Relaxed structures: F-43m AlSb(110) on Pn-3m Cu2O(110)

3 cells of AlSb(110) on 3 of Cu2O(110), with [1-1-2] along [1-11]; the film is strained by −2.7% and −2.7% in the plane and +1.9% along its normal. The learned potential PET-MAD placed the film on the substrate, for up to three pairs of terminations. DFT then relaxed up to 6 Å on each side of the interface, with the rest of the substrate held and the rest of the film rigid, and the same atoms of each slab alone.

The interface (33 Al, 96 Cu, 48 O and 33 Sb atoms), relaxed in r2SCAN+rVV10:
210
Lattice="4.2398 5.996 0 -8.4796 5.996 0 0 0 60.48" pbc="T T F"
Cu -2.422 3.002 6.977
Cu 1.818 3.002 6.977
Cu -2.422 8.998 6.977
O -4.191 3.002 7.63
O 0.049 3.002 7.63
O -4.191 8.998 7.63
O -6.235 6.001 7.659
O -1.995 6.001 7.659
O 2.245 6.001 7.659
Cu -0.877 1.411 7.788
Cu -5.115 4.595 7.792
Cu -0.875 4.595 7.792
Cu -5.117 7.407 7.788
Cu -0.877 7.407 7.788
Cu -5.115 10.591 7.792
Cu -7.337 6.001 9.106
Cu -3.097 6.001 9.106
Cu 1.143 6.001 9.106
Cu -3.316 2.997 9.293
Cu 0.923 2.997 9.293
Cu -3.316 8.993 9.293
Cu -1 1.518 10.649
Cu -5.236 4.486 10.644
Cu -0.996 4.486 10.644
O -8.429 6.001 10.606
O -4.189 6.001 10.606
O 0.05 6.001 10.606
Cu -5.24 7.514 10.649
Cu -1 7.514 10.649
Cu -5.236 10.482 10.644
O -2.087 3.004 10.672
O -6.327 9 10.672
O -2.087 9 10.672
Cu -3.18 2.998 12.128
Cu 1.06 2.998 12.128
Cu -7.42 5.996 12.128
Cu -3.18 5.996 12.128
Cu 1.06 5.996 12.128
Cu -3.18 8.994 12.128
Cu -1.06 1.499 13.627
O -4.24 2.998 13.627
O 0 2.998 13.627
Cu -5.3 4.497 13.627
Cu -1.06 4.497 13.627
Cu 3.18 4.497 13.627
O -6.36 5.996 13.627
O -2.12 5.996 13.627
O 2.12 5.996 13.627
Cu -5.3 7.495 13.627
Cu -1.06 7.495 13.627
O -4.24 8.994 13.627
Cu -3.18 2.998 15.126
Cu 1.06 2.998 15.126
Cu -7.42 5.996 15.126
Cu -3.18 5.996 15.126
Cu 1.06 5.996 15.126
Cu -3.18 8.994 15.126
O 0 0 16.625
Cu -1.06 1.499 16.625
O -2.12 2.998 16.625
O 2.12 2.998 16.625
Cu -5.3 4.497 16.625
Cu -1.06 4.497 16.625
Cu 3.18 4.497 16.625
O -4.24 5.996 16.625
O 0 5.996 16.625
Cu -5.3 7.495 16.625
Cu -1.06 7.495 16.625
O -2.12 8.994 16.625
Cu -3.18 2.998 18.124
Cu 1.06 2.998 18.124
Cu -7.42 5.996 18.124
Cu -3.18 5.996 18.124
Cu 1.06 5.996 18.124
Cu -3.18 8.994 18.124
Cu -1.06 1.499 19.623
O -4.24 2.998 19.623
O 0 2.998 19.623
Cu -5.3 4.497 19.623
Cu -1.06 4.497 19.623
Cu 3.18 4.497 19.623
O -6.36 5.996 19.623
O -2.12 5.996 19.623
O 2.12 5.996 19.623
Cu -5.3 7.495 19.623
Cu -1.06 7.495 19.623
O -4.24 8.994 19.623
Cu -3.18 2.998 21.122
Cu 1.06 2.998 21.122
Cu -7.42 5.996 21.122
Cu -3.18 5.996 21.122
Cu 1.06 5.996 21.122
Cu -3.18 8.994 21.122
O 0 0 22.621
Cu -1.06 1.499 22.621
O -2.12 2.998 22.621
O 2.12 2.998 22.621
Cu -5.3 4.497 22.621
Cu -1.06 4.497 22.621
Cu 3.18 4.497 22.621
O -4.24 5.996 22.621
O 0 5.996 22.621
Cu -5.3 7.495 22.621
Cu -1.06 7.495 22.621
O -2.12 8.994 22.621
Cu -3.18 2.998 24.12
Cu 1.06 2.998 24.12
Cu -7.42 5.996 24.12
Cu -3.18 5.996 24.12
Cu 1.06 5.996 24.12
Cu -3.18 8.994 24.12
Cu -0.954 1.567 25.537
O 2.237 6.061 25.502
Cu -1.033 7.49 25.549
Cu -5.29 4.466 25.556
Cu -0.998 4.469 25.567
O -6.348 5.965 25.62
O -2.082 5.964 25.563
Cu -5.275 7.469 25.602
O -4.215 8.981 25.633
Cu -5.235 10.513 25.558
O -4.191 2.993 25.657
O 0.139 3.027 25.713
Cu 0.996 5.908 26.846
Cu -3.34 5.885 26.918
Cu -7.626 6.149 26.948
Cu -3.077 9.007 27.079
Cu 1.323 3.005 27.151
Cu -3.579 3.057 27.41
O -0.533 0.47 28.096
O -0.319 5.611 28.065
Cu -1.147 7.29 28.168
Cu -1.634 4.354 28.333
O -4.523 5.87 28.331
Cu 2.957 4.83 28.471
Cu -5.188 7.585 28.54
O -1.997 8.944 28.571
Cu -1.814 1.659 28.695
O -6.132 9.125 28.66
Cu -6.156 5.058 28.972
O -2.904 3.178 29.181
Cu -7.516 6.998 29.462
Cu 0.893 5.849 29.6
Cu -3.231 6.063 29.654
Al -2.895 8.489 30.054
Al -2.451 3.8 30.839
Sb -0.16 2.595 31.09
Al 2.788 6.191 31.132
Sb -1.242 6.434 31.069
Sb -3.351 10.837 31.059
Sb -5.004 7.632 32.942
Sb -3.914 3.579 33.096
Al -6.013 5.223 33.23
Al 1.194 2.901 33.341
Sb 1.728 5.493 33.442
Al -0.365 7.057 33.523
Al -2.522 4.005 35.396
Al -4.028 8.045 35.37
Sb -3.101 10.53 35.441
Sb -0.325 2.552 35.48
Al 3.233 6.03 35.542
Sb -1.875 6.548 35.574
Al 1.038 3.034 37.689
Sb -3.865 3.549 37.689
Al -6.029 5.033 37.689
Sb 1.788 5.548 37.689
Al -0.376 7.032 37.689
Sb -5.279 7.546 37.689
Sb -0.332 2.55 39.911
Al -2.495 4.034 39.911
Al 3.158 6.032 39.911
Sb -1.746 6.547 39.911
Al -3.909 8.031 39.911
Sb -3.159 10.544 39.911
Al 1.038 3.034 42.133
Sb -3.865 3.549 42.133
Al -6.029 5.033 42.133
Sb 1.788 5.548 42.133
Al -0.376 7.032 42.133
Sb -5.279 7.546 42.133
Sb -0.332 2.55 44.356
Al -2.495 4.034 44.356
Al 3.158 6.032 44.356
Sb -1.746 6.547 44.356
Al -3.909 8.031 44.356
Sb -3.159 10.544 44.356
Al 1.038 3.034 46.578
Sb -3.865 3.549 46.578
Al -6.029 5.033 46.578
Sb 1.788 5.548 46.578
Al -0.376 7.032 46.578
Sb -5.279 7.546 46.578
Sb -0.296 2.558 48.828
Al -2.469 4.038 48.766
Al 3.184 6.037 48.766
Sb -1.71 6.555 48.828
Al -3.882 8.036 48.766
Sb -3.123 10.553 48.828
Sb -3.867 3.542 50.957
Sb 1.786 5.54 50.957
Sb -5.281 7.539 50.957
Al 1.014 3.02 51.131
Al -6.052 5.019 51.131
Al -0.399 7.017 51.131
Al -2.011 4.198 52.681
Al 3.643 6.197 52.681
Al -3.424 8.195 52.681
Sb -0.111 2.621 53.524
Sb -1.524 6.618 53.524
Sb -2.937 10.615 53.524

The strained slab of F-43m AlSb(110) alone (33 Al and 33 Sb atoms), relaxed in r2SCAN+rVV10:
66
Lattice="4.2398 5.996 0 -8.4796 5.996 0 0 0 35.84" pbc="T T F"
Sb -0.125 2.66 6.529
Sb -1.538 6.657 6.529
Sb -2.952 10.654 6.531
Al -2.027 4.237 7.372
Al 3.626 6.235 7.371
Al -3.441 8.233 7.371
Al 0.997 3.058 8.923
Al -6.07 5.056 8.925
Al -0.417 7.055 8.924
Sb -3.886 3.579 9.095
Sb 1.767 5.578 9.095
Sb -5.298 7.575 9.095
Sb -0.315 2.595 11.226
Sb -1.728 6.592 11.226
Sb -3.142 10.589 11.227
Al -2.486 4.076 11.289
Al 3.167 6.075 11.289
Al -3.899 8.073 11.29
Al 1.023 3.073 13.475
Sb -3.88 3.588 13.475
Al -6.043 5.071 13.475
Sb 1.773 5.586 13.475
Al -0.39 7.07 13.475
Sb -5.293 7.585 13.475
Sb -0.347 2.588 15.697
Al -2.51 4.072 15.697
Al 3.143 6.071 15.697
Sb -1.76 6.585 15.697
Al -3.923 8.069 15.697
Sb -3.173 10.583 15.697
Al 1.023 3.073 17.92
Sb -3.88 3.588 17.92
Al -6.043 5.071 17.92
Sb 1.773 5.586 17.92
Al -0.39 7.07 17.92
Sb -5.293 7.585 17.92
Sb -0.347 2.588 20.142
Al -2.51 4.072 20.142
Al 3.143 6.071 20.142
Sb -1.76 6.585 20.142
Al -3.923 8.069 20.142
Sb -3.173 10.583 20.142
Al 1.023 3.073 22.364
Sb -3.88 3.588 22.364
Al -6.043 5.071 22.364
Sb 1.773 5.586 22.364
Al -0.39 7.07 22.364
Sb -5.293 7.585 22.364
Sb -0.311 2.596 24.615
Al -2.483 4.077 24.552
Al 3.17 6.075 24.552
Sb -1.724 6.594 24.615
Al -3.896 8.074 24.552
Sb -3.137 10.591 24.615
Sb -3.882 3.58 26.744
Sb 1.771 5.579 26.744
Sb -5.295 7.577 26.744
Al 1 3.058 26.917
Al -6.067 5.057 26.917
Al -0.414 7.056 26.917
Al -2.025 4.237 28.468
Al 3.628 6.235 28.468
Al -3.438 8.234 28.468
Sb -0.125 2.659 29.311
Sb -1.538 6.656 29.311
Sb -2.951 10.654 29.311
